Relaxed point defects in AgIn3As2S2 (P-4m2)

Each is one defect in a periodic cell, named by the atoms that it adds and removes. Nearby atoms may have rearranged, and its site needn't be the most stable one. Unless it was free, the lattice is the bulk crystal's, which may come from another functional.

One Ag vacancy (Ag15As32In48S32, charge -1), relaxed in r2SCAN+rVV10:
127
Lattice="8.4099 8.4099 -11.8305 8.4099 -8.4099 -11.8305 -8.4099 8.4099 -11.8305" pbc="T T T"
As 8.41 6.301 -31.128
As 6.309 4.194 -28.021
As 10.512 4.194 -28.02
As 6.309 8.409 -28.029
In 6.295 2.094 -26.472
In 10.527 2.095 -26.471
In 2.098 6.293 -26.496
In 6.305 6.305 -26.492
In 2.098 10.521 -26.496
In 2.046 2.072 -26.432
In 2.044 14.741 -26.433
S 4.199 2.07 -25.087
S 8.41 2.095 -25.092
S 12.621 2.07 -25.085
S 4.202 6.298 -25.097
S 8.41 6.302 -25.096
S 4.202 10.518 -25.097
Ag 4.189 4.186 -23.665
Ag 8.413 4.199 -23.656
Ag 4.201 8.409 -23.669
Ag 4.096 -0.002 -23.558
Ag 8.41 -0.001 -23.642
Ag 12.722 -0.002 -23.557
S 1.929 0.001 -22.299
S 14.888 -0.001 -22.299
S 6.287 -0.002 -22.235
S 10.53 -0.002 -22.233
S 2.073 4.199 -22.241
S 6.3 4.202 -22.23
S 10.523 4.201 -22.229
S 2.098 8.41 -22.232
S 6.305 8.408 -22.229
S 2.074 12.621 -22.24
In 2.078 2.05 -20.892
In 14.738 2.047 -20.89
In 2.096 6.294 -20.854
In 2.096 10.526 -20.854
In 6.295 2.097 -20.834
In 10.52 2.098 -20.832
In 6.306 6.304 -20.836
As 4.179 -2.105 -19.313
As 8.409 -2.108 -19.297
As 12.638 -2.105 -19.31
As -0.001 2.109 -19.299
As 4.178 2.105 -19.313
As 8.407 2.104 -19.298
As 12.638 2.103 -19.311
As 0.001 6.31 -19.297
As 4.195 6.307 -19.303
As 8.41 6.306 -19.296
As 0.002 10.51 -19.297
As 4.196 10.512 -19.303
In 0.002 0.001 -17.763
In 4.202 0 -17.763
In 12.616 -0.001 -17.76
In 8.409 -4.208 -17.733
In 8.409 -0.001 -17.748
In 0 4.204 -17.748
In 4.205 4.203 -17.748
In 8.408 4.205 -17.735
In 12.613 4.204 -17.747
In 0.001 8.41 -17.748
In 4.205 8.41 -17.747
In 8.409 8.408 -17.733
In 0.001 12.616 -17.747
As 6.305 -4.235 -16.18
As 10.513 -4.238 -16.18
As 2.103 0 -16.197
As 6.302 0 -16.198
As 10.514 -0.002 -16.197
As -2.102 4.215 -16.19
As 2.102 4.215 -16.19
As 6.305 4.233 -16.181
As 10.512 4.232 -16.182
As -2.099 8.409 -16.196
As 2.1 8.41 -16.195
As 6.301 8.409 -16.196
In 2.106 -2.104 -14.66
In 6.309 -2.113 -14.666
In -2.105 2.104 -14.661
In 2.106 2.105 -14.66
In 6.309 2.113 -14.665
In 6.363 -6.335 -14.601
In -2.116 6.315 -14.642
In 2.116 6.315 -14.641
In 6.361 6.333 -14.603
S 4.207 -2.113 -13.264
S 8.408 -2.122 -13.262
S 0 2.105 -13.265
S 4.207 2.111 -13.263
S 8.408 2.122 -13.262
S -4.213 6.334 -13.257
S -0.001 6.311 -13.262
S 4.21 6.335 -13.255
S 8.409 -6.498 -13.19
S 8.406 6.492 -13.193
Ag 8.414 -4.319 -11.945
Ag 8.411 0.001 -11.852
Ag 8.413 4.319 -11.939
Ag 4.228 -4.225 -11.831
Ag 0.003 -0.001 -11.833
Ag 4.212 0 -11.838
Ag -4.22 4.221 -11.834
Ag 0.003 4.21 -11.825
Ag 4.228 4.224 -11.829
S 6.341 -4.213 -10.407
S 2.108 -0.002 -10.397
S 6.314 0 -10.4
S -2.109 4.205 -10.399
S 2.113 4.205 -10.398
S 6.34 4.212 -10.406
In -6.331 6.361 -9.061
In 6.329 6.362 -9.058
In 2.106 -2.107 -9.004
In 6.317 -2.117 -9.024
In -2.103 2.103 -9.005
In 2.106 2.103 -9.004
In 6.317 2.116 -9.023
In -2.113 6.309 -9.002
In 2.112 6.309 -9.001
As 4.217 -2.103 -7.473
As 0.001 2.1 -7.465
As 4.217 2.101 -7.472
In 4.205 -0.001 -5.917
In -4.204 4.206 -5.917
In 4.204 4.204 -5.915
As 2.109 -0.003 -4.366

As in place of one S atom (Ag16As33In48S31, charge -1), relaxed in r2SCAN+rVV10:
128
Lattice="8.4099 8.4099 -11.8305 8.4099 -8.4099 -11.8305 -8.4099 8.4099 -11.8305" pbc="T T T"
As 8.41 6.323 -31.125
In 4.225 8.416 -29.566
As 6.298 4.206 -28.043
As 10.517 4.21 -28.042
As 6.301 8.473 -28.006
In 2.101 2.103 -26.501
In 6.304 2.103 -26.506
In 10.514 2.105 -26.506
In 2.103 6.31 -26.497
In 6.302 6.335 -26.528
In 2.104 10.513 -26.486
S 4.201 2.102 -25.109
S 8.409 2.106 -25.122
S 12.616 2.103 -25.109
S 8.409 6.197 -25.147
S 4.205 6.302 -25.111
S 4.165 10.511 -25.093
Ag 4.202 4.206 -23.674
Ag 8.39 8.206 -23.656
Ag 4.19 8.408 -23.677
Ag 4.197 12.615 -23.677
Ag 8.411 0.052 -23.636
Ag 8.411 4.162 -23.636
S 2.102 0.003 -22.237
S 6.299 0.009 -22.232
S 10.52 0.009 -22.23
S 14.715 0.003 -22.236
S 2.102 4.201 -22.236
S 6.299 4.199 -22.232
S 10.521 4.198 -22.231
S 2.092 8.402 -22.23
S 6.276 8.373 -22.22
S 2.095 12.621 -22.233
In 2.099 2.102 -20.837
In 6.306 2.104 -20.838
In 10.519 2.104 -20.836
In 2.097 6.302 -20.839
In 6.292 6.293 -20.828
In 2.104 10.513 -20.849
As 4.196 -2.09 -19.295
As 8.41 -2.095 -19.309
As 12.625 -2.089 -19.293
As 0.001 2.102 -19.293
As 4.206 2.103 -19.301
As 8.412 2.104 -19.303
As 12.618 2.103 -19.299
As 0 6.291 -19.291
As 4.194 6.295 -19.292
As 8.411 6.304 -19.309
As -0.001 10.513 -19.309
As 4.22 10.515 -19.326
In 8.412 -0.002 -17.752
In 8.412 4.209 -17.752
In -0.002 8.408 -17.758
In 4.204 8.417 -17.769
In -0.002 12.618 -17.758
In 4.203 12.611 -17.768
In 0.001 0.006 -17.715
In 4.191 0.005 -17.74
In -4.183 4.199 -17.734
In 0.001 4.198 -17.713
In 4.19 4.2 -17.737
As 6.308 -4.203 -16.211
As 10.509 -4.204 -16.212
As 6.311 0.004 -16.205
As 10.513 0.003 -16.204
As 2.114 0.063 -16.179
As -2.107 4.139 -16.171
As 2.114 4.143 -16.176
As 6.312 4.203 -16.205
As 10.513 4.202 -16.204
As -2.112 8.41 -16.213
As 2.108 8.41 -16.212
As 6.307 8.41 -16.211
In 6.307 -6.306 -14.671
In 2.107 -2.071 -14.696
In 6.305 -2.098 -14.667
In 6.321 2.104 -14.657
In -6.307 6.306 -14.667
In -2.109 6.281 -14.698
In 2.108 6.282 -14.697
In 6.305 6.306 -14.666
In -2.005 2.099 -14.489
In 2.023 2.103 -14.498
S 8.409 -6.307 -13.276
S 4.204 -2.105 -13.28
S 8.409 -2.106 -13.274
S 4.258 2.103 -13.266
S 8.416 2.103 -13.266
S -4.205 6.311 -13.281
S 4.203 6.31 -13.281
S 8.409 6.311 -13.274
S -0.001 6.427 -13.319
As 0.012 2.093 -12.905
Ag -0.014 4.401 -11.859
Ag 4.207 -4.202 -11.845
Ag 8.409 -4.206 -11.838
Ag 4.204 0.003 -11.844
Ag 8.405 -0.002 -11.84
Ag 4.201 4.204 -11.843
Ag 8.406 4.209 -11.839
Ag -4.207 8.41 -11.844
Ag 4.207 8.41 -11.845
S 6.305 -4.208 -10.405
S 2.113 -0.039 -10.395
S 6.306 -0.008 -10.401
S -2.122 4.244 -10.397
S 2.109 4.247 -10.397
S 6.305 4.211 -10.403
In -2.092 2.106 -9.059
In 2.093 2.105 -9.065
In 6.313 -6.308 -9.006
In 2.12 -2.116 -8.999
In 6.312 -2.107 -9.009
In 6.306 2.102 -9.021
In -6.312 6.311 -9.01
In -2.116 6.323 -9.001
In 2.119 6.323 -9
In 6.312 6.311 -9.011
As 4.216 -2.116 -7.46
As 0.001 2.104 -7.498
As 4.188 2.103 -7.499
In -0.002 0.005 -5.938
In 4.202 0.007 -5.94
In -0.002 4.203 -5.939
In 4.203 4.2 -5.94
As 2.099 0.001 -4.381
Ag -0.001 0.003 -0.008
